Relaxed structures from a DFT study of these cases:
- tricarbonyl(cycloheptatriene)molybdenum adsorbed on a full inhibitor layer of aniline (bound by aniline + OH* → C6H6N* + H2O; 4.5 per nm²) on amorphous Al2O3 with 7.2 OH per nm²
- the reaction [C6H6N]* + Mo(cht)(CO)3 → [C6H6N]Mo(cht)(CO)2* + CO (Mo(cht)(CO)3 = tricarbonyl(cycloheptatriene)molybdenum) at a full inhibitor layer of aniline (bound by aniline + OH* → C6H6N* + H2O; 4.5 per nm²) on amorphous Al2O3 with 7.2 OH per nm²
- the reaction Mo(cht)(CO)3 → Mo(cht)(CO)2* + CO (Mo(cht)(CO)3 = tricarbonyl(cycloheptatriene)molybdenum) at a full inhibitor layer of aniline (bound by aniline + OH* → C6H6N* + H2O; 4.5 per nm²) on amorphous Al2O3 with 7.2 OH per nm²
- tricarbonyl(cycloheptatriene)molybdenum adsorbed on a full inhibitor layer of aniline (bound by aniline + OH* → C6H6N* + H2O; 4.5 per nm²), less one molecule per cell, on amorphous Al2O3 with 7.2 OH per nm²
- the reaction [C6H6N]* + Mo(cht)(CO)3 → [C6H6N]Mo(cht)(CO)2* + CO (Mo(cht)(CO)3 = tricarbonyl(cycloheptatriene)molybdenum) at a full inhibitor layer of aniline (bound by aniline + OH* → C6H6N* + H2O; 4.5 per nm²), less one molecule per cell, on amorphous Al2O3 with 7.2 OH per nm²
- the reaction Mo(cht)(CO)3 → Mo(cht)(CO)2* + CO (Mo(cht)(CO)3 = tricarbonyl(cycloheptatriene)molybdenum) at a full inhibitor layer of aniline (bound by aniline + OH* → C6H6N* + H2O; 4.5 per nm²), less one molecule per cell, on amorphous Al2O3 with 7.2 OH per nm²

They can include metastable forms and reference structures, such as a clean host or a free molecule. Learned potentials proposed many of the starting structures, and made any amorphous part.

A slab (Al36C34H42MoN4O60), relaxed in r2SCAN+rVV10 with the first 52 atoms held:
177
Lattice="10.3634 0 0 -0.0736 10.699 0 0 0 32.5" pbc="T T F"
H 0.559 4.656 6
H 9.607 0.713 6.199
H 5.632 10.403 6.731
O 0.467 5.129 6.829
O 9.748 10.666 6.761
H 9.216 6.821 7.071
O 5.081 10.394 7.52
H 5.85 3.325 7.611
H 1.074 0.032 7.696
O 8.667 6.339 7.703
O 9.895 2.857 7.856
O 7.309 9.059 7.923
O 7.394 1.112 8.008
O 5.21 2.731 8.013
O 2.407 3.369 8.13
Al 9.449 4.684 8.081
Al 1.776 5.05 8.104
O 2.843 6.349 8.106
Al 8.641 10.293 8.097
O 1.708 0.529 8.281
Al 1.059 2.227 8.485
Al 5.694 1.061 8.626
O 7.882 4.029 8.639
O 9.609 8.793 8.656
Al 8.473 2.212 8.85
Al 5.698 9.097 8.78
Al 8.071 7.672 8.858
O 3.776 9.044 9.201
Al 3.864 3.176 9.336
O 0.419 4.942 9.326
O 9.387 0.712 9.424
Al 3.141 7.388 9.432
O 4.031 1.361 9.509
O 6.329 7.542 9.528
Al 2.936 10.63 9.5
O 5.972 10.427 9.972
Al 6.879 4.149 10.114
O 0.801 2.328 10.245
O 5.134 4.168 10.174
Al 10.305 8.272 10.16
O 1.593 7.613 10.329
O 9.011 7.104 10.36
O 7.605 2.534 10.503
O 2.728 4.054 10.619
Al 0.226 0.58 10.739
O 4.096 6.629 10.674
Al 0.954 4.024 10.781
O 1.936 10.629 10.955
O 7.274 5.504 11.122
Al 5.875 6.843 11.183
O 9.971 9.604 11.252
Al 4.009 4.947 11.604
Al 5.861 10.111 11.64
Al 8.897 5.92 11.704
O 10.066 4.536 11.952
Al 8.002 1.804 12.089
Al 2.004 7.284 12.081
O 9.722 1.3 12.224
O 6.36 8.46 12.221
O 4.374 10.566 12.51
O 6.862 0.541 12.584
O 2.49 5.66 12.566
O 5.248 5.956 12.611
O 0.291 7.426 12.653
Al 2.539 10.404 12.679
O 4.473 3.584 12.785
Al 10.103 9.127 12.897
O 2.738 8.557 13.068
O 7.596 3.109 13.163
O 2.312 1.419 13.349
O 8.63 5.908 13.503
O 0.88 10.231 13.541
Al 6 3.386 13.744
Al 0.348 1.202 13.758
Al 3.517 2.54 13.816
Al 9.712 4.326 13.832
Al 7.1 8.551 13.908
O 8.844 8.58 13.946
Al 5.418 0.237 14.024
Al 2.271 5.419 14.305
Al 5.169 6.188 14.31
O 0.22 2.865 14.393
Al 9.965 7.022 14.422
O 5.099 1.922 14.487
O 0.567 5.496 14.525
O 2.623 3.741 14.806
O 3.525 6.59 14.836
O 6.525 7.167 14.811
O 6.691 10.043 14.833
H 1.687 3.367 14.912
O 6.04 4.738 14.9
Al 2.873 8.346 14.947
O 4.066 9.865 14.936
O 9.42 0.83 15.039
Al 7.667 5.624 15.107
O 1.014 7.988 15.173
O 8.651 4.145 15.344
Al 9.292 2.535 15.822
Al 8.093 0.017 15.865
H 6.772 2.081 15.897
O 8.897 6.73 15.918
H 4.305 9.772 15.878
H 1.863 1.379 16.094
H 0.933 7.959 16.139
H 8.586 7.565 16.315
N 7.499 1.728 16.516
N 3.008 8.558 16.831
H 4.028 0.797 17.08
H 5.732 3.632 17.107
H 3.795 6.009 17.108
N 8.467 9.434 17.089
H 2.709 9.485 17.132
C 2.015 1.517 17.161
H 9.445 9.302 17.326
N 10.205 2.602 17.407
C 3.235 1.162 17.726
H 5.968 10.173 17.71
C 7.133 2.17 17.826
C 3.014 6.306 17.794
C 2.557 7.638 17.776
C 1.001 2.108 17.942
C 6.216 3.212 17.983
C 7.624 8.83 18.038
H 9.671 3.07 18.131
C 6.317 9.292 18.242
H 9.063 7.347 18.64
H 2.878 4.364 18.678
C 2.517 5.387 18.705
H 8.446 0.813 18.84
C 8.056 7.723 18.784
C 1.617 8.006 18.758
H 1.282 9.042 18.8
C 7.736 1.623 18.959
C 3.48 1.312 19.086
C 5.919 3.706 19.247
C 5.476 8.67 19.156
C 1.249 2.212 19.329
H 5.207 4.517 19.345
H 4.47 9.05 19.293
H 4.446 1.061 19.506
C 1.576 5.763 19.66
C 1.148 7.085 19.688
C 7.211 7.106 19.695
C 2.461 1.832 19.882
C 5.914 7.573 19.888
H 0.481 2.646 19.961
H 10.001 10.574 20.123
C 7.44 2.127 20.219
H 7.571 6.249 20.253
C 6.534 3.171 20.372
H 1.201 5.044 20.378
H 0.429 7.408 20.431
H 5.249 7.086 20.591
H 7.853 9.875 20.825
H 2.62 1.977 20.945
C 9.957 10.001 21.044
H 7.929 1.701 21.086
H 1.641 10.488 21.346
H 6.308 3.552 21.361
C 8.682 9.598 21.467
C 0.839 9.877 21.746
O 0.427 3.026 22.564
C 8.328 8.972 22.707
C 0.071 1.949 22.799
H 0.291 7.197 22.787
H 7.268 9 22.939
C 1.072 9.208 22.93
Mo 9.715 0.166 23.201
H 2.044 9.363 23.384
C 0.242 8.064 23.459
C 8.077 1.177 23.614
C 9.178 8.497 23.685
O 7.138 1.819 23.817
H 0.662 7.743 24.411
H 8.718 8.204 24.622
C 10.308 0.345 25.09
O 0.306 0.394 26.18

A slab (Al36C24H34N4O57), relaxed in r2SCAN+rVV10 with the first 52 atoms held:
155
Lattice="10.3634 0 0 -0.0736 10.699 0 0 0 30" pbc="T T F"
H 0.559 4.656 6
H 9.607 0.713 6.199
H 5.632 10.403 6.731
O 0.467 5.129 6.829
O 9.748 10.666 6.761
H 9.216 6.821 7.071
O 5.081 10.394 7.52
H 5.85 3.325 7.611
H 1.074 0.032 7.696
O 8.667 6.339 7.703
O 9.895 2.857 7.856
O 7.309 9.059 7.923
O 7.394 1.112 8.008
O 5.21 2.731 8.013
O 2.407 3.369 8.13
Al 9.449 4.684 8.081
Al 1.776 5.05 8.104
O 2.843 6.349 8.106
Al 8.641 10.293 8.097
O 1.708 0.529 8.281
Al 1.059 2.227 8.485
Al 5.694 1.061 8.626
O 7.882 4.029 8.639
O 9.609 8.793 8.656
Al 8.473 2.212 8.85
Al 5.698 9.097 8.78
Al 8.071 7.672 8.858
O 3.776 9.044 9.201
Al 3.864 3.176 9.336
O 0.419 4.942 9.326
O 9.387 0.712 9.424
Al 3.141 7.388 9.432
O 4.031 1.361 9.509
O 6.329 7.542 9.528
Al 2.936 10.63 9.5
O 5.972 10.427 9.972
Al 6.879 4.149 10.114
O 0.801 2.328 10.245
O 5.134 4.168 10.174
Al 10.305 8.272 10.16
O 1.593 7.613 10.329
O 9.011 7.104 10.36
O 7.605 2.534 10.503
O 2.728 4.054 10.619
Al 0.226 0.58 10.739
O 4.096 6.629 10.674
Al 0.954 4.024 10.781
O 1.936 10.629 10.955
O 7.274 5.504 11.122
Al 5.875 6.843 11.183
O 9.971 9.604 11.252
Al 4.009 4.947 11.604
Al 5.86 10.109 11.638
Al 8.9 5.921 11.706
O 10.066 4.532 11.954
Al 8.002 1.803 12.088
Al 1.998 7.283 12.078
O 9.723 1.303 12.224
O 6.357 8.458 12.221
O 4.374 10.562 12.509
O 6.86 0.542 12.583
O 2.492 5.663 12.568
O 5.245 5.958 12.616
O 0.283 7.414 12.643
Al 2.538 10.402 12.677
O 4.478 3.581 12.782
Al 10.105 9.119 12.896
O 2.732 8.554 13.067
O 7.6 3.108 13.166
O 2.315 1.416 13.351
O 8.624 5.898 13.506
O 0.878 10.23 13.537
Al 6.002 3.383 13.745
Al 0.347 1.2 13.757
Al 3.52 2.539 13.812
Al 9.706 4.316 13.835
Al 7.097 8.545 13.908
O 8.84 8.571 13.941
Al 5.423 0.234 14.019
Al 2.266 5.421 14.302
Al 5.163 6.187 14.316
O 0.228 2.862 14.401
Al 9.953 7.012 14.422
O 5.101 1.919 14.488
O 0.562 5.49 14.523
O 2.621 3.743 14.795
O 6.521 7.164 14.814
O 6.696 10.04 14.832
H 1.68 3.367 14.885
O 6.038 4.734 14.905
O 3.518 6.59 14.855
Al 2.856 8.35 14.948
O 4.079 9.848 14.929
O 9.419 0.83 15.033
Al 7.665 5.617 15.111
O 0.995 7.986 15.149
O 8.651 4.135 15.352
Al 9.299 2.527 15.836
Al 8.101 0.007 15.86
H 6.792 2.082 15.922
O 8.893 6.722 15.921
H 4.309 9.775 15.873
H 1.901 1.476 16.037
H 0.892 8.047 16.109
H 8.596 7.56 16.327
N 7.514 1.712 16.537
N 2.92 8.627 16.821
H 4.079 0.879 16.98
C 2.05 1.542 17.111
H 5.774 3.623 17.148
H 3.296 5.984 17.083
N 8.491 9.424 17.078
H 2.728 9.592 17.082
N 10.215 2.555 17.422
H 9.466 9.351 17.35
H 5.927 10.029 17.57
C 3.276 1.171 17.651
C 2.67 6.421 17.85
C 2.433 7.809 17.834
C 1.021 2.052 17.928
C 7.139 2.121 17.854
C 6.232 3.17 18.022
C 7.654 8.824 18.037
H 9.661 2.952 18.174
C 6.313 9.206 18.168
H 2.359 4.549 18.832
H 9.166 7.481 18.773
H 8.41 0.713 18.864
C 2.162 5.616 18.858
C 8.132 7.799 18.865
C 1.689 8.348 18.903
H 1.517 9.423 18.935
C 3.51 1.207 19.019
C 7.71 1.53 18.983
C 5.481 8.584 19.087
H 4.451 8.906 19.174
C 1.267 2.057 19.32
C 5.907 3.628 19.292
H 4.474 0.927 19.425
H 5.201 4.443 19.398
C 2.476 1.638 19.848
C 7.295 7.179 19.78
C 1.425 6.163 19.904
C 1.206 7.537 19.922
C 5.963 7.563 19.898
H 0.484 2.424 19.978
C 7.38 1.994 20.251
C 6.485 3.046 20.414
H 7.689 6.38 20.399
H 5.306 7.079 20.61
H 1.035 5.531 20.692
H 0.642 7.986 20.731
H 2.623 1.668 20.922
H 7.827 1.521 21.117
H 6.233 3.402 21.405

A slab (Al36C24H34N4O57), relaxed in r2SCAN+rVV10 with the first 52 atoms held:
155
Lattice="10.3634 0 0 -0.0736 10.699 0 0 0 30" pbc="T T F"
H 0.559 4.656 6
H 9.607 0.713 6.199
H 5.632 10.403 6.731
O 0.467 5.129 6.829
O 9.748 10.666 6.761
H 9.216 6.821 7.071
O 5.081 10.394 7.52
H 5.85 3.325 7.611
H 1.074 0.032 7.696
O 8.667 6.339 7.703
O 9.895 2.857 7.856
O 7.309 9.059 7.923
O 7.394 1.112 8.008
O 5.21 2.731 8.013
O 2.407 3.369 8.13
Al 9.449 4.684 8.081
Al 1.776 5.05 8.104
O 2.843 6.349 8.106
Al 8.641 10.293 8.097
O 1.708 0.529 8.281
Al 1.059 2.227 8.485
Al 5.694 1.061 8.626
O 7.882 4.029 8.639
O 9.609 8.793 8.656
Al 8.473 2.212 8.85
Al 5.698 9.097 8.78
Al 8.071 7.672 8.858
O 3.776 9.044 9.201
Al 3.864 3.176 9.336
O 0.419 4.942 9.326
O 9.387 0.712 9.424
Al 3.141 7.388 9.432
O 4.031 1.361 9.509
O 6.329 7.542 9.528
Al 2.936 10.63 9.5
O 5.972 10.427 9.972
Al 6.879 4.149 10.114
O 0.801 2.328 10.245
O 5.134 4.168 10.174
Al 10.305 8.272 10.16
O 1.593 7.613 10.329
O 9.011 7.104 10.36
O 7.605 2.534 10.503
O 2.728 4.054 10.619
Al 0.226 0.58 10.739
O 4.096 6.629 10.674
Al 0.954 4.024 10.781
O 1.936 10.629 10.955
O 7.274 5.504 11.122
Al 5.875 6.843 11.183
O 9.971 9.604 11.252
Al 4.009 4.947 11.604
Al 5.875 10.114 11.641
Al 8.892 5.922 11.705
O 10.069 4.547 11.956
Al 8.003 1.806 12.089
Al 1.998 7.281 12.077
O 9.722 1.298 12.222
O 6.365 8.457 12.218
O 4.38 10.559 12.496
O 6.874 0.541 12.583
O 2.48 5.655 12.557
O 5.248 5.956 12.611
O 0.296 7.443 12.677
Al 2.547 10.404 12.695
O 4.469 3.59 12.789
Al 10.096 9.141 12.899
O 2.744 8.54 13.063
O 7.592 3.113 13.16
O 2.3 1.435 13.325
O 8.634 5.926 13.504
O 0.885 10.233 13.544
Al 5.998 3.385 13.745
Al 0.354 1.208 13.75
Al 3.509 2.544 13.812
Al 9.717 4.344 13.834
Al 7.09 8.554 13.907
Al 5.372 0.24 14.034
O 8.838 8.603 13.96
Al 2.271 5.412 14.293
Al 5.162 6.174 14.31
O 0.212 2.872 14.381
Al 9.975 7.046 14.445
O 5.092 1.931 14.487
O 0.571 5.517 14.539
O 2.614 3.74 14.805
O 3.52 6.564 14.842
O 6.509 7.171 14.812
O 6.64 10.039 14.828
H 1.682 3.364 14.918
O 6.045 4.736 14.903
Al 2.851 8.352 14.93
O 3.898 9.996 14.89
O 9.418 0.828 15.039
Al 7.668 5.633 15.1
O 1.027 8.027 15.225
O 8.65 4.156 15.337
Al 8.072 0.012 15.843
Al 9.298 2.543 15.81
H 6.781 2.105 15.938
O 8.886 6.75 15.923
H 3.856 10.045 15.873
H 1.871 1.389 16.126
H 0.903 8.056 16.192
H 8.56 7.596 16.297
N 7.521 1.732 16.529
N 3.241 8.486 16.789
H 4.152 8.057 16.941
H 4.041 0.833 17.139
N 8.363 9.384 17.054
C 2.056 1.64 17.169
H 5.819 3.658 17.187
H 9.322 9.216 17.34
N 10.231 2.703 17.374
C 3.271 1.297 17.747
H 1.224 9.899 17.735
H 5.934 10.355 17.652
C 2.413 8.109 17.843
C 7.21 2.164 17.854
C 1.059 2.296 17.917
C 6.321 3.223 18.046
C 7.46 8.874 18.008
H 9.696 3.207 18.072
C 1.347 8.941 18.233
C 6.208 9.467 18.213
H 3.429 6.263 18.274
C 2.617 6.921 18.567
H 8.737 7.253 18.621
H 8.528 0.77 18.822
C 7.781 7.742 18.772
C 7.835 1.591 18.963
C 3.534 1.543 19.087
C 5.328 8.969 19.163
C 1.342 2.537 19.279
C 6.064 3.705 19.322
C 0.557 8.612 19.33
H 4.369 9.455 19.3
H 4.488 1.275 19.523
H 5.363 4.521 19.45
C 1.815 6.597 19.649
H 10.131 9.289 19.639
C 6.9 7.252 19.724
C 2.546 2.162 19.848
H 0.586 3.032 19.881
C 5.666 7.861 19.93
C 0.782 7.442 20.046
C 7.574 2.079 20.236
H 1.998 5.672 20.186
H 7.182 6.379 20.302
C 6.692 3.139 20.424
H 4.975 7.479 20.671
H 2.721 2.361 20.9
H 0.162 7.195 20.899
H 8.063 1.621 21.088
H 6.49 3.512 21.421

A slab (Al36C33H42MoN4O59), relaxed in r2SCAN+rVV10 with the first 52 atoms held:
175
Lattice="10.3634 0 0 -0.0736 10.699 0 0 0 32.5" pbc="T T F"
H 0.559 4.656 6
H 9.607 0.713 6.199
H 5.632 10.403 6.731
O 0.467 5.129 6.829
O 9.748 10.666 6.761
H 9.216 6.821 7.071
O 5.081 10.394 7.52
H 5.85 3.325 7.611
H 1.074 0.032 7.696
O 8.667 6.339 7.703
O 9.895 2.857 7.856
O 7.309 9.059 7.923
O 7.394 1.112 8.008
O 5.21 2.731 8.013
O 2.407 3.369 8.13
Al 9.449 4.684 8.081
Al 1.776 5.05 8.104
O 2.843 6.349 8.106
Al 8.641 10.293 8.097
O 1.708 0.529 8.281
Al 1.059 2.227 8.485
Al 5.694 1.061 8.626
O 7.882 4.029 8.639
O 9.609 8.793 8.656
Al 8.473 2.212 8.85
Al 5.698 9.097 8.78
Al 8.071 7.672 8.858
O 3.776 9.044 9.201
Al 3.864 3.176 9.336
O 0.419 4.942 9.326
O 9.387 0.712 9.424
Al 3.141 7.388 9.432
O 4.031 1.361 9.509
O 6.329 7.542 9.528
Al 2.936 10.63 9.5
O 5.972 10.427 9.972
Al 6.879 4.149 10.114
O 0.801 2.328 10.245
O 5.134 4.168 10.174
Al 10.305 8.272 10.16
O 1.593 7.613 10.329
O 9.011 7.104 10.36
O 7.605 2.534 10.503
O 2.728 4.054 10.619
Al 0.226 0.58 10.739
O 4.096 6.629 10.674
Al 0.954 4.024 10.781
O 1.936 10.629 10.955
O 7.274 5.504 11.122
Al 5.875 6.843 11.183
O 9.971 9.604 11.252
Al 4.009 4.947 11.604
Al 5.89 10.099 11.634
Al 8.883 5.916 11.726
O 10.073 4.539 11.972
Al 8.007 1.803 12.088
Al 2.009 7.288 12.072
O 9.728 1.309 12.225
O 6.369 8.437 12.216
O 4.384 10.559 12.448
O 2.468 5.652 12.538
O 6.881 0.53 12.593
O 5.249 5.961 12.611
O 0.324 7.481 12.707
Al 2.55 10.417 12.714
O 4.476 3.593 12.757
Al 10.094 9.169 12.904
O 2.769 8.542 13.053
O 7.619 3.106 13.17
O 2.272 1.469 13.279
O 8.652 5.95 13.526
O 0.876 10.253 13.575
Al 6.01 3.407 13.706
Al 0.338 1.233 13.76
Al 3.505 2.55 13.765
Al 9.679 4.364 13.868
Al 7.085 8.489 13.903
Al 5.356 0.246 13.986
O 8.828 8.649 13.963
Al 2.273 5.393 14.268
Al 5.183 6.143 14.315
O 5.089 1.937 14.433
Al 9.976 7.048 14.418
O 0.217 2.878 14.483
O 0.582 5.522 14.561
H 1.609 3.345 14.801
O 2.585 3.712 14.772
O 3.523 6.525 14.816
O 6.562 9.968 14.818
O 3.768 10.14 14.793
O 6.038 4.709 14.885
O 6.493 7.163 14.884
Al 2.918 8.338 14.897
O 9.319 0.873 14.996
O 1.12 8.044 15.268
O 8.657 4.154 15.368
Al 7.615 5.632 15.427
H 6.716 1.982 15.678
H 3.737 10.212 15.772
Al 7.931 10.678 15.766
Al 9.16 2.521 15.86
O 8.976 6.841 15.915
H 0.99 8.047 16.224
H 1.698 1.892 16.312
H 8.702 7.685 16.34
N 7.33 1.663 16.425
H 4.676 8.348 16.393
H 5.349 3.419 16.592
N 3.695 8.509 16.63
N 8.627 9.491 17.003
H 0.693 6.311 17.147
H 9.633 9.643 17.056
H 3.785 0.979 17.271
C 1.709 1.523 17.331
O 7.208 5.444 17.278
C 5.591 2.966 17.543
H 2.055 4.421 17.491
C 6.613 2.02 17.619
N 9.788 2.359 17.664
H 5.169 6.557 17.736
H 6.081 9.096 17.652
C 2.882 1.008 17.87
C 8.11 4.947 17.946
C 3.489 7.903 17.866
C 0.565 1.658 18.12
H 8.982 1.993 18.171
C 0.74 5.937 18.161
H 1.763 9.086 18.328
C 8.116 9.31 18.3
C 1.516 4.802 18.353
C 4.371 6.931 18.368
C 6.748 9.127 18.507
H 4.159 4.141 18.584
C 4.922 3.382 18.679
H 9.514 7.244 18.657
C 2.457 8.341 18.702
C 6.925 1.49 18.871
Mo 9.561 4.369 18.895
H 7.706 0.751 18.98
C 10.169 6.493 19.073
C 2.929 0.586 19.191
H 10.019 9.485 19.278
C 0.606 1.177 19.435
H 2.277 3.153 19.438
C 8.953 9.361 19.422
H 3.851 0.202 19.604
C 1.703 4.061 19.572
C 4.297 6.515 19.687
C 6.23 9.071 19.792
C 5.229 2.845 19.92
H 5.162 8.967 19.928
C 1.774 0.651 19.963
C 6.229 1.89 20.004
C 2.39 7.926 20.024
H 10.085 1.275 20.056
H 5.031 5.812 20.064
C 8.333 4.087 20.399
C 9.871 6.049 20.378
C 3.323 7.032 20.535
H 1.601 8.315 20.659
C 8.433 9.285 20.705
H 4.702 3.173 20.809
C 1.199 4.246 20.822
H 9.032 6.57 20.829
C 7.063 9.151 20.902
H 1.788 0.303 20.99
H 6.5 1.459 20.961
O 7.716 4.077 21.381
C 0.464 5.431 21.366
H 1.423 3.457 21.535
H 3.295 6.735 21.576
H 9.106 9.338 21.554
H 1.18 6.175 21.738
H 6.649 9.106 21.902
H 10.249 5.107 22.235
